Relaxed structures from a DFT study of Si on Mo's site at the ⟨100⟩ edge dislocation in Mo (Im-3m)

They can include metastable forms and reference structures, such as a clean host or a free molecule. Learned potentials proposed many of the starting structures, and made any amorphous part.

The defect in the dipole's cell (Mo587Si), relaxed in PBEsol with the first 380 atoms held:
588
Lattice="33.1361 0 0 0.0801 30.9729 2.2131 0 0 8.8525" pbc="T T T"
Mo 2.434 0.115 2.214
Mo 15.677 0.063 2.215
Mo 5.752 0.269 2.214
Mo 12.323 0.321 2.215
Mo 9.05 0.395 2.215
Mo 17.471 2.063 2.214
Mo 0.67 2.172 2.214
Mo 3.99 2.324 2.214
Mo 14.122 2.3 2.215
Mo 7.349 2.524 2.214
Mo 10.694 2.629 2.215
Mo 22.416 4.029 2.215
Mo 19.206 4.133 2.215
Mo 28.83 4.128 2.214
Mo 15.973 4.303 2.215
Mo 32.056 4.253 2.214
Mo 2.166 4.386 2.214
Mo 5.458 4.538 2.214
Mo 12.685 4.525 2.216
Mo 8.857 4.796 2.215
Mo 24.039 6.228 2.215
Mo 20.884 6.273 2.215
Mo 27.196 6.273 2.215
Mo 17.724 6.394 2.215
Mo 30.359 6.372 2.214
Mo 0.39 6.494 2.215
Mo 3.573 6.622 2.215
Mo 11.289 6.626 2.218
Mo 14.548 6.554 2.215
Mo 6.757 6.777 2.215
Mo 19.416 8.543 2.215
Mo 22.511 8.459 2.215
Mo 25.614 8.457 2.215
Mo 28.721 8.528 2.214
Mo 31.82 8.642 2.214
Mo 16.344 8.687 2.215
Mo 1.76 8.773 2.214
Mo 13.34 8.846 2.216
Mo 4.787 8.926 2.214
Mo 7.712 9.121 2.216
Mo 10.466 9.086 2.216
Mo 21.018 10.728 2.215
Mo 24.078 10.677 2.214
Mo 27.144 10.715 2.214
Mo 30.202 10.817 2.214
Mo 17.98 10.856 2.215
Mo 0.104 10.951 2.214
Mo 14.979 11.032 2.215
Mo 3.113 11.105 2.214
Mo 12.019 11.245 2.215
Mo 6.087 11.284 2.215
Mo 9.059 11.44 2.216
Mo 22.566 12.93 2.214
Mo 25.606 12.921 2.214
Mo 19.54 13.039 2.215
Mo 28.644 13.005 2.214
Mo 31.664 13.139 2.214
Mo 16.539 13.212 2.215
Mo 1.531 13.295 2.214
Mo 13.554 13.409 2.215
Mo 4.524 13.46 2.214
Mo 7.526 13.598 2.215
Mo 10.556 13.59 2.215
Mo 18.055 15.391 2.215
Mo 33.128 15.487 2.214
Mo 2.993 15.645 2.214
Mo 15.066 15.583 2.214
Mo 6.005 15.781 2.215
Mo 9.036 15.83 2.215
Mo 12.066 15.757 2.214
Mo 1.456 17.835 2.215
Mo 13.58 17.935 2.214
Mo 4.477 17.969 2.215
Mo 10.555 18.044 2.214
Mo 7.514 18.054 2.215
Mo 2.918 20.157 2.215
Mo 12.102 20.246 2.214
Mo 5.977 20.26 2.215
Mo 9.043 20.297 2.214
Mo 4.4 22.446 2.214
Mo 13.705 22.431 2.213
Mo 7.506 22.517 2.214
Mo 10.61 22.515 2.213
Mo 2.761 24.602 2.214
Mo 5.925 24.702 2.214
Mo 9.081 24.747 2.214
Mo 12.236 24.702 2.214
Mo 4.29 26.847 2.214
Mo 13.915 26.841 2.214
Mo 7.504 26.938 2.214
Mo 10.705 26.945 2.214
Mo 2.599 28.945 2.214
Mo 5.874 29.08 2.214
Mo 12.366 29.101 2.214
Mo 9.124 29.161 2.214
Mo 0.778 0.038 4.427
Mo 4.091 0.192 4.427
Mo 13.983 0.196 4.428
Mo 7.407 0.346 4.428
Mo 10.68 0.395 4.428
Mo 32.161 2.1 4.427
Mo 2.322 2.247 4.427
Mo 15.801 2.174 4.428
Mo 5.661 2.414 4.427
Mo 12.339 2.514 4.428
Mo 9 2.595 4.428
Mo 20.811 4.069 4.428
Mo 27.222 4.077 4.428
Mo 17.583 4.215 4.428
Mo 30.44 4.188 4.428
Mo 0.538 4.319 4.428
Mo 14.342 4.405 4.428
Mo 3.791 4.456 4.427
Mo 7.144 4.661 4.428
Mo 10.455 4.899 4.429
Mo 22.459 6.238 4.428
Mo 25.615 6.241 4.428
Mo 19.301 6.326 4.428
Mo 28.774 6.317 4.427
Mo 31.938 6.432 4.428
Mo 16.128 6.475 4.428
Mo 1.97 6.557 4.427
Mo 12.932 6.615 4.43
Mo 5.148 6.69 4.428
Mo 8.415 6.878 4.427
Mo 24.06 8.447 4.428
Mo 20.96 8.493 4.428
Mo 27.167 8.486 4.428
Mo 17.872 8.609 4.428
Mo 30.271 8.582 4.427
Mo 0.225 8.705 4.427
Mo 3.281 8.844 4.428
Mo 14.824 8.769 4.429
Mo 11.86 8.926 4.429
Mo 6.259 9.002 4.428
Mo 9.098 9.301 4.43
Mo 22.546 10.692 4.428
Mo 25.611 10.685 4.427
Mo 19.496 10.786 4.428
Mo 28.675 10.76 4.427
Mo 16.474 10.94 4.428
Mo 31.725 10.88 4.427
Mo 1.613 11.026 4.427
Mo 13.495 11.123 4.428
Mo 4.602 11.191 4.428
Mo 7.555 11.398 4.428
Mo 10.557 11.389 4.429
Mo 24.086 12.912 4.427
Mo 21.05 12.973 4.428
Mo 27.127 12.953 4.427
Mo 18.036 13.118 4.428
Mo 30.156 13.068 4.427
Mo 0.031 13.216 4.427
Mo 15.046 13.31 4.428
Mo 3.028 13.378 4.427
Mo 6.022 13.54 4.428
Mo 12.062 13.508 4.428
Mo 9.043 13.622 4.428
Mo 31.628 15.407 4.428
Mo 16.56 15.487 4.427
Mo 1.492 15.567 4.427
Mo 4.498 15.715 4.428
Mo 13.567 15.676 4.427
Mo 7.518 15.821 4.428
Mo 10.553 15.811 4.428
Mo 2.965 17.906 4.428
Mo 15.084 17.856 4.427
Mo 5.994 18.022 4.428
Mo 12.071 18.002 4.427
Mo 9.035 18.062 4.428
Mo 4.446 20.214 4.428
Mo 13.624 20.189 4.427
Mo 7.51 20.289 4.427
Mo 10.575 20.283 4.427
Mo 2.85 22.392 4.428
Mo 5.954 22.488 4.427
Mo 9.06 22.527 4.427
Mo 12.161 22.481 4.427
Mo 13.82 24.648 4.426
Mo 4.346 24.657 4.427
Mo 7.506 24.734 4.427
Mo 10.661 24.736 4.427
Mo 2.68 26.786 4.427
Mo 5.898 26.898 4.427
Mo 12.31 26.905 4.427
Mo 9.107 26.956 4.427
Mo 4.24 29.016 4.427
Mo 14.005 29.014 4.428
Mo 7.503 29.132 4.427
Mo 10.745 29.151 4.428
Mo 2.434 0.115 6.641
Mo 15.677 0.063 6.641
Mo 5.753 0.269 6.64
Mo 12.323 0.321 6.641
Mo 9.05 0.395 6.641
Mo 17.471 2.063 6.641
Mo 0.67 2.172 6.641
Mo 3.99 2.324 6.64
Mo 14.122 2.3 6.641
Mo 7.349 2.524 6.641
Mo 10.694 2.629 6.641
Mo 22.416 4.029 6.641
Mo 19.206 4.133 6.641
Mo 28.83 4.128 6.641
Mo 15.973 4.303 6.641
Mo 32.056 4.253 6.641
Mo 2.166 4.386 6.641
Mo 5.458 4.538 6.64
Mo 12.685 4.525 6.642
Mo 8.857 4.797 6.641
Mo 24.039 6.228 6.641
Mo 20.884 6.273 6.641
Mo 27.196 6.273 6.641
Mo 17.724 6.394 6.641
Mo 30.359 6.372 6.64
Mo 0.39 6.494 6.641
Mo 3.573 6.622 6.641
Mo 11.289 6.626 6.643
Mo 14.548 6.554 6.642
Mo 6.757 6.777 6.641
Mo 19.416 8.543 6.641
Mo 22.511 8.459 6.641
Mo 25.614 8.457 6.641
Mo 28.721 8.528 6.641
Mo 31.82 8.642 6.64
Mo 16.344 8.687 6.642
Mo 1.76 8.773 6.64
Mo 13.34 8.846 6.643
Mo 4.787 8.926 6.641
Mo 7.712 9.121 6.642
Mo 10.466 9.086 6.643
Mo 21.018 10.728 6.641
Mo 24.078 10.677 6.641
Mo 27.144 10.715 6.64
Mo 30.202 10.817 6.64
Mo 17.98 10.856 6.641
Mo 0.104 10.951 6.64
Mo 14.979 11.032 6.641
Mo 3.113 11.105 6.64
Mo 12.019 11.245 6.641
Mo 6.087 11.284 6.641
Mo 9.059 11.44 6.642
Mo 22.566 12.93 6.641
Mo 25.606 12.921 6.64
Mo 19.54 13.039 6.641
Mo 28.644 13.005 6.64
Mo 31.664 13.139 6.64
Mo 16.539 13.212 6.641
Mo 1.531 13.295 6.64
Mo 13.554 13.409 6.641
Mo 4.524 13.46 6.64
Mo 7.526 13.598 6.641
Mo 10.556 13.59 6.641
Mo 18.055 15.391 6.641
Mo 33.128 15.487 6.64
Mo 2.993 15.645 6.641
Mo 15.066 15.583 6.64
Mo 6.005 15.781 6.641
Mo 9.036 15.83 6.641
Mo 12.066 15.757 6.641
Mo 1.456 17.835 6.641
Mo 13.58 17.935 6.64
Mo 4.477 17.969 6.641
Mo 10.555 18.044 6.64
Mo 7.514 18.054 6.641
Mo 2.918 20.157 6.641
Mo 12.102 20.246 6.64
Mo 5.977 20.26 6.641
Mo 9.043 20.297 6.64
Mo 4.4 22.446 6.641
Mo 13.705 22.431 6.64
Mo 7.506 22.517 6.64
Mo 10.61 22.515 6.64
Mo 2.761 24.602 6.641
Mo 5.925 24.702 6.64
Mo 9.081 24.747 6.64
Mo 12.236 24.702 6.64
Mo 4.29 26.847 6.64
Mo 13.915 26.841 6.64
Mo 7.504 26.938 6.64
Mo 10.705 26.945 6.64
Mo 2.599 28.945 6.64
Mo 5.874 29.08 6.64
Mo 12.366 29.101 6.641
Mo 9.124 29.161 6.64
Mo 0.778 0.038 8.854
Mo 4.091 0.192 8.854
Mo 13.983 0.196 8.854
Mo 7.407 0.346 8.854
Mo 10.68 0.395 8.855
Mo 32.161 2.1 8.854
Mo 2.322 2.247 8.854
Mo 15.801 2.174 8.855
Mo 5.661 2.414 8.854
Mo 12.339 2.514 8.855
Mo 9 2.595 8.855
Mo 20.811 4.069 8.854
Mo 27.222 4.077 8.854
Mo 17.583 4.215 8.854
Mo 30.44 4.188 8.854
Mo 0.538 4.319 8.854
Mo 14.341 4.405 8.855
Mo 3.791 4.456 8.854
Mo 7.144 4.661 8.855
Mo 10.456 4.897 8.856
Mo 22.459 6.238 8.855
Mo 25.615 6.241 8.855
Mo 19.301 6.326 8.855
Mo 28.774 6.317 8.854
Mo 31.938 6.432 8.855
Mo 16.128 6.475 8.855
Mo 1.97 6.557 8.854
Mo 12.932 6.615 8.857
Mo 5.148 6.69 8.855
Mo 8.415 6.878 8.854
Mo 24.06 8.447 8.855
Mo 20.96 8.493 8.855
Mo 27.167 8.486 8.854
Mo 17.872 8.609 8.855
Mo 30.271 8.582 8.854
Mo 0.225 8.705 8.854
Mo 3.281 8.844 8.854
Mo 14.824 8.769 8.856
Mo 11.86 8.926 8.856
Mo 6.259 9.002 8.855
Mo 9.098 9.301 8.856
Mo 22.546 10.692 8.854
Mo 25.611 10.685 8.854
Mo 19.496 10.786 8.855
Mo 28.675 10.76 8.854
Mo 16.474 10.94 8.855
Mo 31.725 10.88 8.854
Mo 1.613 11.026 8.854
Mo 13.495 11.123 8.855
Mo 4.602 11.192 8.854
Mo 7.555 11.398 8.854
Mo 10.557 11.389 8.855
Mo 24.086 12.912 8.854
Mo 21.05 12.973 8.854
Mo 27.127 12.953 8.854
Mo 18.036 13.118 8.855
Mo 30.156 13.068 8.854
Mo 0.031 13.216 8.854
Mo 15.046 13.31 8.855
Mo 3.028 13.378 8.854
Mo 6.022 13.54 8.855
Mo 12.062 13.508 8.855
Mo 9.043 13.622 8.855
Mo 31.628 15.407 8.854
Mo 16.56 15.487 8.854
Mo 1.492 15.567 8.854
Mo 4.498 15.715 8.855
Mo 13.567 15.676 8.854
Mo 7.518 15.821 8.855
Mo 10.553 15.811 8.854
Mo 2.965 17.906 8.854
Mo 15.084 17.856 8.854
Mo 5.994 18.022 8.855
Mo 12.071 18.002 8.854
Mo 9.035 18.062 8.854
Mo 4.446 20.214 8.854
Mo 13.624 20.189 8.854
Mo 7.51 20.289 8.854
Mo 10.575 20.283 8.854
Mo 2.85 22.392 8.854
Mo 5.954 22.488 8.854
Mo 9.06 22.527 8.854
Mo 12.161 22.481 8.854
Mo 13.82 24.648 8.853
Mo 4.346 24.657 8.854
Mo 7.506 24.734 8.854
Mo 10.661 24.736 8.853
Mo 2.68 26.786 8.854
Mo 5.898 26.898 8.854
Mo 12.31 26.905 8.854
Mo 9.107 26.956 8.854
Mo 4.24 29.016 8.854
Mo 14.005 29.014 8.854
Mo 7.503 29.132 8.854
Mo 10.745 29.151 8.854
Mo 24.002 1.822 2.215
Mo 20.754 1.889 2.214
Mo 27.248 1.888 2.215
Mo 30.519 2.024 2.214
Mo 25.62 4.037 2.215
Mo 24.085 15.145 2.212
Mo 21.058 15.22 2.212
Mo 27.115 15.195 2.211
Mo 30.128 15.329 2.215
Mo 22.569 17.389 2.209
Mo 25.594 17.377 2.212
Mo 28.599 17.509 2.213
Mo 19.568 17.558 2.213
Mo 31.592 17.677 2.215
Mo 16.581 17.761 2.214
Mo 24.072 19.55 2.2
Mo 21.105 19.71 2.211
Mo 27.045 19.677 2.218
Mo 18.143 19.936 2.213
Mo 30.012 19.864 2.214
Mo 33.018 20.024 2.216
Mo 15.141 20.119 2.214
Mo 22.668 21.837 2.199
Mo 25.445 21.814 2.231
Mo 28.343 22.048 2.217
Mo 19.791 22.11 2.213
Mo 31.361 22.201 2.216
Mo 1.301 22.334 2.215
Mo 16.78 22.286 2.213
Mo 26.305 24.189 2.16
Mo 21.833 24.251 2.2
Mo 29.54 24.346 2.211
Mo 18.583 24.412 2.213
Mo 32.723 24.481 2.216
Mo 15.403 24.58 2.213
Mo 24.103 26.176 2.203
Mo 20.492 26.425 2.226
Mo 27.627 26.404 2.211
Mo 30.937 26.583 2.214
Mo 1.058 26.721 2.214
Mo 17.172 26.665 2.215
Mo 22.408 28.403 2.231
Mo 25.735 28.421 2.209
Mo 29.106 28.633 2.216
Mo 19.018 28.674 2.217
Mo 32.438 28.798 2.215
Mo 15.659 28.906 2.215
Mo 24.072 30.593 2.219
Mo 20.788 30.686 2.219
Mo 27.356 30.687 2.212
Mo 17.441 30.91 2.215
Mo 30.675 30.851 2.214
Mo 22.379 1.835 4.428
Mo 25.622 1.839 4.428
Mo 19.112 1.969 4.425
Mo 28.879 1.953 4.427
Mo 24.016 4.021 4.428
Mo 22.569 15.165 4.427
Mo 25.603 15.154 4.427
Mo 19.554 15.295 4.428
Mo 28.624 15.255 4.427
Mo 24.081 17.356 4.427
Mo 27.102 17.428 4.427
Mo 21.061 17.46 4.427
Mo 30.095 17.593 4.428
Mo 18.076 17.661 4.427
Mo 33.091 17.758 4.428
Mo 22.576 19.573 4.426
Mo 25.567 19.566 4.426
Mo 19.63 19.835 4.427
Mo 28.524 19.775 4.427
Mo 31.512 19.947 4.428
Mo 16.646 20.032 4.427
Mo 1.397 20.094 4.428
Mo 24.021 21.697 4.425
Mo 21.262 21.999 4.425
Mo 26.86 21.958 4.427
Mo 29.833 22.129 4.427
Mo 18.299 22.196 4.426
Mo 32.892 22.271 4.428
Mo 15.25 22.366 4.426
Mo 24.679 24.124 4.428
Mo 20.207 24.318 4.426
Mo 27.904 24.275 4.428
Mo 31.123 24.418 4.428
Mo 1.174 24.544 4.427
Mo 17.006 24.498 4.427
Mo 22.527 26.159 4.428
Mo 25.935 26.308 4.428
Mo 29.294 26.502 4.428
Mo 18.825 26.557 4.427
Mo 32.57 26.654 4.428
Mo 15.546 26.757 4.427
Mo 24.089 28.373 4.428
Mo 20.753 28.501 4.427
Mo 27.433 28.538 4.428
Mo 30.779 28.717 4.428
Mo 17.331 28.794 4.427
Mo 0.953 28.873 4.427
Mo 22.436 30.61 4.428
Mo 25.711 30.616 4.428
Mo 19.128 30.791 4.427
Mo 29.017 30.77 4.428
Mo 32.335 30.931 4.428
Mo 24.002 1.821 6.641
Mo 20.753 1.888 6.641
Mo 27.247 1.888 6.641
Mo 30.517 2.023 6.641
Mo 25.619 4.036 6.641
Mo 24.085 15.145 6.641
Mo 21.058 15.22 6.642
Mo 27.115 15.195 6.643
Mo 30.128 15.329 6.64
Mo 22.569 17.39 6.644
Mo 25.594 17.377 6.642
Mo 28.599 17.508 6.642
Mo 19.568 17.558 6.64
Mo 31.592 17.677 6.641
Mo 16.581 17.762 6.641
Mo 21.105 19.71 6.642
Mo 27.045 19.676 6.635
Mo 18.143 19.936 6.64
Mo 30.012 19.864 6.642
Mo 33.018 20.024 6.641
Mo 15.14 20.118 6.64
Mo 25.446 21.813 6.619
Mo 28.344 22.047 6.637
Mo 19.791 22.11 6.638
Mo 31.36 22.201 6.639
Mo 1.3 22.334 6.64
Mo 16.78 22.286 6.64
Mo 29.539 24.346 6.644
Mo 18.583 24.412 6.64
Mo 32.723 24.481 6.639
Mo 15.403 24.58 6.64
Mo 20.492 26.424 6.628
Mo 27.627 26.404 6.645
Mo 30.937 26.582 6.642
Mo 1.058 26.721 6.64
Mo 17.172 26.665 6.639
Mo 22.408 28.403 6.624
Mo 25.734 28.421 6.647
Mo 29.106 28.633 6.64
Mo 19.017 28.675 6.637
Mo 32.438 28.798 6.641
Mo 15.659 28.906 6.64
Mo 24.072 30.593 6.637
Mo 20.788 30.686 6.635
Mo 27.356 30.687 6.643
Mo 17.441 30.91 6.64
Mo 30.675 30.851 6.641
Mo 24.072 19.55 6.651
Mo 22.668 21.835 6.651
Mo 26.304 24.189 6.695
Mo 21.834 24.251 6.652
Mo 24.104 26.173 6.656
Mo 22.379 1.835 8.853
Mo 25.622 1.839 8.854
Mo 19.112 1.969 8.855
Mo 28.879 1.953 8.855
Mo 24.016 4.021 8.854
Mo 22.569 15.168 8.853
Mo 25.603 15.156 8.853
Mo 19.554 15.295 8.854
Mo 28.624 15.255 8.853
Mo 24.081 17.362 8.853
Mo 27.097 17.443 8.853
Mo 21.066 17.474 8.853
Mo 30.093 17.594 8.854
Mo 18.076 17.661 8.853
Mo 33.091 17.758 8.855
Mo 22.603 19.631 8.852
Mo 25.551 19.605 8.852
Mo 19.635 19.838 8.853
Mo 28.52 19.781 8.853
Mo 31.51 19.947 8.854
Mo 16.649 20.032 8.853
Mo 1.397 20.094 8.854
Mo 26.888 21.941 8.852
Mo 21.273 21.993 8.851
Mo 24.095 21.974 8.851
Mo 29.853 22.118 8.854
Mo 18.297 22.193 8.852
Mo 32.898 22.27 8.854
Mo 15.249 22.366 8.853
Mo 20.186 24.312 8.852
Mo 27.98 24.263 8.854
Mo 31.139 24.413 8.854
Mo 1.177 24.544 8.853
Mo 17.007 24.499 8.853
Si 24.009 24.464 8.863
Mo 22.243 26.311 8.853
Mo 25.897 26.273 8.853
Mo 29.298 26.51 8.854
Mo 18.834 26.562 8.853
Mo 32.57 26.653 8.854
Mo 15.55 26.758 8.853
Mo 24.068 28.41 8.855
Mo 20.705 28.546 8.853
Mo 27.427 28.53 8.854
Mo 30.78 28.721 8.854
Mo 17.331 28.795 8.854
Mo 0.954 28.873 8.854
Mo 22.435 30.608 8.854
Mo 25.709 30.616 8.854
Mo 19.121 30.797 8.854
Mo 29.014 30.771 8.854
Mo 32.335 30.931 8.854
